Relaxed structures from a DFT study of an O vacancy near the interface of HfO2/SiO2 on Si(001)

They can include metastable forms and reference structures, such as a clean host or a free molecule. Learned potentials proposed many of the starting structures, and made any amorphous part.

A periodic cell (H4Hf33O129Si122, charge -1, net moment 1 μB), relaxed in HSE06:
288
Lattice="10.8885 0 0 0 10.8885 0 1.0762 -0.3654 37.9438" pbc="T T T"
O 2.863 2.723 0.145
O 8.327 8.108 0.183
Si 4.038 3.847 0.306
Si 9.463 9.267 0.269
Si 1.609 1.727 0.449
Si 2.012 7.062 0.387
Si 4.111 9.392 0.45
Si 7.206 6.978 0.507
Si 7.51 1.798 0.605
Si 9.178 3.566 0.647
Si 2.834 0.052 1.644
Si 0.245 8.152 1.551
Si 8.487 0.011 1.727
Si 5.673 2.781 1.678
Si 3.03 5.463 1.724
Si 8.305 5.388 1.81
Si 5.641 8.193 1.762
Si 0.11 2.758 1.874
Si 4.274 1.381 3.001
Si 9.787 6.797 3.006
Si 1.528 9.531 3.015
Si 1.566 4.16 3.084
Si 4.345 6.8 3.14
Si 7.041 9.57 3.066
Si 9.788 1.286 3.208
Si 6.924 4.11 3.175
Si 5.634 0.027 4.393
Si 2.93 2.742 4.387
Si 8.35 2.705 4.433
Si 0.215 5.492 4.443
Si 2.914 8.189 4.385
Si 8.41 8.163 4.377
Si 5.642 5.468 4.546
Si 0.26 10.832 4.505
Si 1.61 1.372 5.795
Si 6.987 1.366 5.783
Si 4.252 4.079 5.812
Si 9.732 4.088 5.771
Si 1.571 6.847 5.783
Si 7.061 6.837 5.81
Si 4.285 9.541 5.764
Si 9.739 9.493 5.804
Si 8.364 -0.002 7.102
Si 0.212 2.729 7.119
Si 5.64 2.726 7.13
Si 2.909 5.473 7.125
Si 5.661 8.191 7.127
Si 2.955 0.016 7.152
Si 8.395 5.445 7.153
Si 0.21 8.155 7.158
Si 4.317 1.377 8.516
Si 9.716 1.363 8.463
Si 1.56 4.115 8.477
Si 7.001 4.08 8.487
Si 4.293 6.811 8.48
Si 9.745 6.804 8.526
Si 1.575 9.526 8.491
Si 7.029 9.547 8.489
Si 5.695 0.019 9.848
Si 11.056 -0.021 9.802
Si 8.348 2.706 9.829
Si 2.953 2.785 9.808
Si 5.646 5.445 9.834
Si 2.955 8.18 9.838
Si 8.367 8.177 9.849
Si 11.099 5.44 9.863
Si 1.563 1.379 11.043
Si 4.315 4.104 11.244
Si 9.685 4.083 11.171
Si 1.588 6.819 11.195
Si 6.987 6.816 11.191
Si 4.359 9.529 11.182
Si 9.704 9.537 11.237
Si 7.028 1.356 11.262
Si 2.968 0.086 12.363
Si 11.062 2.651 12.394
Si 8.34 5.465 12.531
Si 11.107 8.174 12.543
Si 5.673 2.728 12.619
Si 2.968 5.514 12.576
Si 5.682 8.171 12.605
Si 8.331 -0.044 12.663
Si 1.527 4.038 13.675
Si 1.67 9.607 13.708
Si 4.274 1.314 13.895
Si 9.785 1.323 13.89
Si 9.727 6.817 13.896
Si 7.014 4.124 13.979
Si 4.256 6.912 14.03
Si 7.005 9.473 14.121
Si 2.617 2.514 15.03
Si 10.926 5.177 15.024
Si 0.56 0.185 15.12
Si 8.722 2.973 15.136
Si 3.281 8.776 15.178
Si 5.093 10.396 15.188
Si 5.863 5.755 15.285
Si 8.24 7.841 15.433
O 1.565 1.389 15.579
O 9.832 4.085 15.641
O 7.06 6.764 15.747
H 0.812 5.796 16.123
O 3.035 3.323 16.385
O 8.157 2.21 16.473
O 11.2 10.254 16.53
H 5.367 -0.067 16.592
O 5.167 5.36 16.712
O 2.498 8.668 16.659
O 8.905 8.086 16.936
Si 1.286 9.371 17.493
Si 2.577 3.388 17.927
Si 7.867 2.694 17.979
O 6.452 3.477 17.956
O 10.04 5.926 18.01
O 1.062 3.994 18.075
Si 5.319 4.614 18.119
Si 9.792 7.518 18.173
O 11.227 8.259 18.194
O 9.211 3.483 18.47
O 2.644 1.913 18.563
O 3.817 4.207 18.612
Si 10.491 4.495 18.632
O 1.948 10.27 18.671
O 7.543 1.442 18.927
O 5.948 5.531 19.306
Si 2.044 0.764 19.501
O 9.033 7.766 19.624
O 11.434 1.264 19.907
O 6.682 10.065 19.99
Si 7.547 0.54 20.247
O 10.692 4.699 20.217
O 9.126 0.242 20.528
Si 6.372 5.16 20.822
O 2.912 0.595 20.852
Si 10.401 1.026 21.097
O 7.809 4.509 21.139
Si 9.2 7.976 21.222
Hf 6.005 8.783 21.302
O 5.258 4.144 21.457
O 6.368 6.634 21.524
O 7.042 1.242 21.604
O 10.353 8.931 21.647
O 3.25 5.762 21.711
Hf 9.715 4.455 21.839
O 4.161 8.231 21.878
O 10.053 2.405 21.951
O 7.853 8.532 22.05
O 9.307 6.556 22.059
O 2.806 3.166 22.193
Si 3.873 4.362 22.221
O 1.573 7.718 22.162
O 11.077 0.275 22.367
Si 3.03 7.203 22.389
O 5.426 10.251 22.578
Hf 3.103 1.034 22.759
Hf 0.7 9.229 23.149
O 11.265 4.838 23.172
Hf 7.585 6.613 23.331
O 2.609 9.963 23.323
Hf 6.559 0.874 23.488
O 4.85 1.93 23.526
O 1.576 1.808 23.767
O 3.842 4.579 23.88
O 6.465 4.991 23.854
Hf 10.423 1.518 24.01
O 8.397 1.987 24.008
O 8.857 4.872 23.997
O 3.369 7.23 24.061
O 5.896 7.599 24.063
Hf 1.823 3.831 24.183
Hf 4.478 9.211 24.164
O 11.465 7.808 24.664
O 10.574 10.549 24.742
Hf 10.449 6.018 24.782
O 8.749 7.408 24.808
O 6.331 10.141 24.857
Hf 7.493 3.604 25.037
Hf 5.039 5.92 25.006
O 3.793 0.314 25.096
O 10.977 3.085 25.277
O 6.536 1.698 25.502
O 1.4 5.493 25.468
Hf 4.499 2.23 25.692
O 2.672 3.028 25.897
O 5.576 4.015 26
Hf 2.18 7.351 26.012
O 3.756 8.793 26.063
O 6.68 6.269 26.343
O 3.755 6.037 26.518
Hf 7.039 -0.234 26.643
O 9.899 6.054 26.738
O 1.391 0.767 26.814
Hf 8.311 7.549 26.78
O 1.326 9.158 26.825
Hf 10.396 10.328 26.784
O 7.99 3.784 26.927
Hf 2.996 10.526 26.906
O 9.834 1.408 26.977
Hf 0.938 2.684 27.171
O 4.423 1.185 27.429
O 6.755 8.906 27.539
O 9.94 8.414 27.664
Hf 6.49 4.944 27.925
O 1.963 6.973 28.065
O 7.159 1.136 28.153
O 10.351 3.808 28.227
Hf 8.808 2.413 28.348
O 2.203 3.85 28.315
Hf 3.38 5.526 28.507
O 4.868 3.808 28.585
O 8.052 6.218 28.55
Hf 9.923 5.682 28.799
O 5.224 6.502 28.816
Hf 11.703 8.584 28.893
O 2.733 9.755 28.867
O 10.655 10.428 28.882
Hf 5.507 1.902 29.166
Hf 5.779 8.442 29.341
O 0.957 1.893 29.369
O 7.293 3.479 29.39
O 5.333 10.523 29.572
O 10.909 7.017 29.93
O 3.709 1.534 29.998
O 9.251 1.864 30.249
Hf 2.363 3.032 30.196
O 2.834 5.176 30.377
O 7.353 8.28 30.367
Hf 3.556 10.377 30.531
Hf 10.904 0.523 30.595
O 9.564 4.621 30.759
O 0.929 9.353 30.847
O 4.448 8.533 30.886
O 5.858 2.492 31.245
Hf 7.904 3.226 31.383
O 1.921 0.831 31.641
O 1.078 3.681 31.688
Si 7.708 8.428 31.934
O 3.542 3.445 32.036
Si 10.599 4.488 31.989
O 7.082 4.925 32.076
Hf 11.159 7.908 32.13
O 2.411 7.251 32.249
O 9.172 7.864 32.155
O 9.877 0.083 32.274
O 7.459 9.962 32.352
Si 4.83 2.618 32.514
Hf 2.542 5.222 32.467
O 11.253 5.851 32.531
O 7.838 1.714 32.631
O 6.519 7.589 32.746
O 3.227 9.856 32.714
Si 8.42 0.253 32.944
O 4.228 1.156 32.898
O 4.74 5.965 32.939
Si 2.737 0.484 33.021
Hf 4.078 7.977 32.956
O 9.8 3.617 33.114
Si 6.392 5.94 33.093
O 5.429 3.32 33.856
O 11.164 8.726 33.913
O 1.921 0.779 34.343
O 2.426 5.245 34.417
O 7.201 5.842 34.502
O 8.28 0.086 34.564
Si 10.002 3.449 34.778
O 3.436 7.639 34.803
O 11.524 2.887 35.11
O 9.259 7.465 35.229
O 3.489 2.534 35.338
O 8.802 2.516 35.27
O 9.639 4.922 35.316
Si 5.115 2.795 35.391
Si 2.454 6.491 35.447
Si 10.743 8.156 35.365
O 6.211 1.577 35.509
Si 1.965 1.948 35.482
Si 8.483 6.068 35.493
Si 7.822 1.255 35.586
O 11.836 7.021 35.705
O 5.44 3.79 36.635
O 10.791 9.228 36.604
O 1.881 1.251 36.932
O 2.87 5.928 36.905
O 7.851 6.018 36.979
O 8.152 0.807 37.084
H 10.716 3.607 37.246
H 5.832 9.604 37.182
O 4.104 7.899 37.899

A periodic cell (H4Hf33O130Si122), relaxed in r2SCAN:
289
Lattice="10.8885 0 0 0 10.8885 0 1.0762 -0.3654 37.9438" pbc="T T T"
O 2.855 2.753 0.137
O 8.318 8.125 0.194
Si 4.033 3.879 0.282
Si 9.459 9.284 0.268
Si 1.596 1.751 0.411
Si 2.012 7.072 0.369
Si 4.112 9.411 0.41
Si 7.2 6.983 0.49
Si 7.511 1.814 0.572
Si 9.184 3.595 0.596
Si 0.247 8.166 1.536
Si 2.834 0.073 1.606
Si 5.676 2.804 1.648
Si 8.488 0.038 1.717
Si 3.032 5.486 1.716
Si 5.637 8.214 1.735
Si 0.105 2.785 1.845
Si 8.314 5.402 1.79
Si 4.276 1.399 2.97
Si 9.79 6.813 2.991
Si 1.536 9.552 2.99
Si 7.037 9.59 3.043
Si 1.564 4.178 3.063
Si 4.348 6.825 3.123
Si 9.791 1.316 3.189
Si 6.932 4.123 3.153
Si 5.633 0.048 4.378
Si 8.355 2.726 4.434
Si 2.933 2.76 4.369
Si 0.22 5.51 4.434
Si 2.918 8.211 4.378
Si 8.41 8.186 4.363
Si 0.265 -0.031 4.486
Si 5.652 5.488 4.528
Si 1.613 1.393 5.782
Si 6.987 1.384 5.775
Si 4.256 4.103 5.794
Si 9.738 4.112 5.769
Si 1.575 6.867 5.775
Si 7.064 6.857 5.799
Si 9.742 9.52 5.787
Si 4.29 9.563 5.757
Si 8.37 0.019 7.106
Si 0.22 2.749 7.125
Si 5.641 2.751 7.13
Si 2.918 5.495 7.127
Si 5.668 8.212 7.131
Si 2.957 0.039 7.154
Si 8.399 5.47 7.158
Si 0.212 8.181 7.156
Si 4.322 1.398 8.517
Si 9.722 1.384 8.472
Si 1.569 4.138 8.481
Si 7.002 4.104 8.491
Si 4.301 6.831 8.49
Si 9.752 6.83 8.53
Si 1.576 9.55 8.495
Si 7.037 9.567 8.495
Si 11.062 0 9.825
Si 8.349 2.731 9.847
Si 2.963 2.808 9.825
Si 5.704 0.043 9.861
Si 5.657 5.468 9.86
Si 11.108 5.466 9.876
Si 2.958 8.203 9.855
Si 8.375 8.199 9.871
Si 1.569 1.406 11.062
Si 9.686 4.115 11.184
Si 1.591 6.842 11.215
Si 7.001 6.839 11.222
Si 4.369 9.555 11.196
Si 7.032 1.377 11.283
Si 4.323 4.124 11.267
Si 9.709 9.557 11.264
Si 2.986 0.12 12.385
Si 11.056 2.68 12.413
Si 2.971 5.532 12.599
Si 8.358 5.495 12.579
Si 5.694 8.197 12.639
Si 11.113 8.195 12.577
Si 8.331 -0.02 12.697
Si 5.684 2.749 12.654
Si 1.517 4.065 13.69
Si 1.69 9.633 13.713
Si 4.284 1.339 13.935
Si 9.79 1.35 13.915
Si 7.033 4.139 14.015
Si 4.272 6.916 14.05
Si 9.741 6.85 13.958
Si 7.009 9.504 14.17
Si 2.612 2.55 15.046
Si 0.57 0.205 15.126
Si 10.943 5.202 15.079
Si 8.736 2.987 15.191
Si 3.289 8.776 15.185
Si 5.091 10.419 15.241
Si 5.877 5.762 15.318
Si 8.245 7.876 15.501
O 1.571 1.41 15.607
O 9.85 4.102 15.686
O 7.065 6.785 15.775
H 0.845 5.818 16.168
O 3.018 3.434 16.352
O 8.166 2.212 16.512
O 11.176 10.224 16.493
H 5.352 -0.046 16.647
O 2.473 8.618 16.629
O 5.185 5.346 16.73
O 8.878 8.124 17.01
Si 1.272 9.346 17.461
Si 2.573 3.444 17.906
Si 7.879 2.687 18.033
O 6.446 3.448 18
O 9.997 5.944 18.029
O 1.056 4.037 18.076
Si 5.331 4.611 18.151
Si 9.786 7.537 18.236
O 11.236 8.249 18.197
O 2.649 1.926 18.423
O 9.221 3.493 18.497
O 3.816 4.225 18.626
O 1.957 10.281 18.581
Si 10.486 4.522 18.66
O 7.602 1.424 18.974
O 5.969 5.547 19.31
Si 2.055 0.789 19.377
O 9.103 7.817 19.709
O 11.448 1.307 19.794
O 6.745 10.04 20.016
O 10.71 4.74 20.236
Si 7.605 0.508 20.294
O 9.196 0.226 20.587
O 2.971 0.604 20.688
Si 6.382 5.154 20.832
Si 10.501 1.034 21.055
O 7.819 4.477 21.108
Si 9.213 8.009 21.323
Hf 5.987 8.762 21.313
O 5.244 4.14 21.433
O 7.067 1.218 21.638
O 6.385 6.61 21.553
O 4.118 8.184 21.567
O 3.19 5.769 21.709
Hf 9.705 4.46 21.845
O 10.106 2.397 21.922
O 10.293 9.012 21.852
O 2.786 3.17 22.084
O 9.343 6.558 22.101
O 7.837 8.509 22.107
Si 3.841 4.372 22.168
O 1.583 7.792 22.169
O 11.375 0.347 22.255
Si 3.053 7.255 22.327
Hf 3.002 1.072 22.585
O 5.454 10.155 22.636
O 11.271 4.82 23.161
Hf 0.786 9.288 23.207
Hf 7.57 6.627 23.363
O 2.739 10.044 23.391
Hf 6.547 0.824 23.507
O 4.733 1.757 23.528
O 1.652 1.867 23.817
O 3.842 4.554 23.84
O 6.448 4.975 23.834
Hf 10.481 1.602 23.958
O 8.431 1.971 24.017
O 8.851 4.868 23.974
O 3.408 7.302 24.012
O 5.892 7.607 24.088
Hf 1.841 3.881 24.202
Hf 4.503 9.281 24.346
O 10.731 -0.215 24.715
Hf 10.438 6.066 24.724
O 11.5 7.886 24.725
O 8.776 7.464 24.773
O 6.411 10.114 24.888
Hf 7.499 3.59 25.017
Hf 5.022 5.915 24.982
O 10.99 3.079 25.283
O 3.995 0.156 25.437
O 6.521 1.685 25.48
O 1.388 5.525 25.454
Hf 4.471 2.219 25.679
O 2.675 3.086 25.925
O 5.571 3.999 25.975
Hf 2.172 7.345 26.084
O 3.79 8.695 26.237
O 6.728 6.268 26.287
O 3.74 5.988 26.515
O 8.78 9.783 26.477
O 9.806 5.959 26.602
Hf 7.034 10.609 26.72
Hf 8.363 7.581 26.758
Hf 10.703 10.468 26.791
O 7.989 3.735 26.914
O 1.607 0.764 26.97
O 1.359 9.12 26.973
O 9.981 1.461 27.052
Hf 0.98 2.681 27.187
Hf 3.243 10.44 27.252
O 4.483 1.403 27.499
O 6.715 8.778 27.496
Hf 6.531 4.973 27.858
O 1.906 6.888 28.121
O 9.951 7.877 28.053
O 7.184 1.127 28.209
O 10.393 3.878 28.236
Hf 8.88 2.478 28.379
O 2.258 3.733 28.387
Hf 3.345 5.453 28.522
O 4.897 3.891 28.566
O 8.011 6.179 28.561
Hf 9.943 5.81 28.773
O 5.181 6.441 28.803
O 4.809 10.103 28.806
O 10.504 10.322 28.861
Hf 5.565 2.121 29.113
Hf 11.598 8.487 29.052
Hf 5.744 8.294 29.242
O 2.344 9.841 29.157
O 0.92 1.833 29.407
O 7.301 3.499 29.382
O 3.861 1.462 30.029
O 11.03 6.856 30.16
O 9.221 1.86 30.273
Hf 2.358 2.903 30.265
O 7.332 8.35 30.325
O 2.911 5.079 30.415
Hf 3.56 10.355 30.526
Hf 10.835 0.451 30.596
O 9.521 4.634 30.756
O 4.559 8.62 30.914
O 11.5 9.323 30.972
O 5.836 2.573 31.24
Hf 7.897 3.251 31.404
O 1.946 0.828 31.599
O 1.044 3.666 31.66
Si 7.641 8.45 31.901
Si 10.562 4.467 31.973
O 3.467 3.351 32.133
O 7.078 4.956 32.078
O 2.392 7.217 32.211
O 9.072 7.822 32.208
Hf 11.053 7.812 32.196
O 9.847 0.186 32.334
O 7.428 9.996 32.315
Si 4.828 2.593 32.531
Hf 2.5 5.185 32.468
O 7.736 1.737 32.662
O 11.217 5.768 32.663
O 6.449 7.613 32.727
O 3.165 9.826 32.688
O 4.271 1.097 32.904
O 4.708 5.941 32.936
Hf 4.044 7.952 32.941
Si 8.365 0.286 32.951
Si 2.744 0.472 33.001
O 9.738 3.56 33.073
Si 6.361 5.96 33.085
O 5.436 3.317 33.861
O 11.15 8.723 33.947
O 1.919 0.792 34.315
O 2.433 5.224 34.432
O 7.159 5.877 34.507
O 8.207 0.075 34.569
Si 9.957 3.434 34.736
O 3.408 7.642 34.803
O 11.487 2.889 35.076
O 8.765 2.512 35.283
O 3.466 2.562 35.336
O 9.604 4.916 35.268
O 9.245 7.47 35.266
Si 1.941 1.969 35.444
Si 5.093 2.817 35.39
Si 2.44 6.48 35.445
Si 10.736 8.149 35.388
Si 8.46 6.068 35.475
Si 7.778 1.251 35.587
O 6.168 1.585 35.563
O 11.821 7.005 35.747
O 5.422 3.837 36.621
O 10.792 9.244 36.616
O 1.855 1.277 36.909
O 2.877 5.915 36.907
O 7.848 5.997 36.98
O 8.137 0.783 37.081
H 5.838 9.615 37.143
H 10.744 3.655 37.211
O 4.102 7.913 37.879
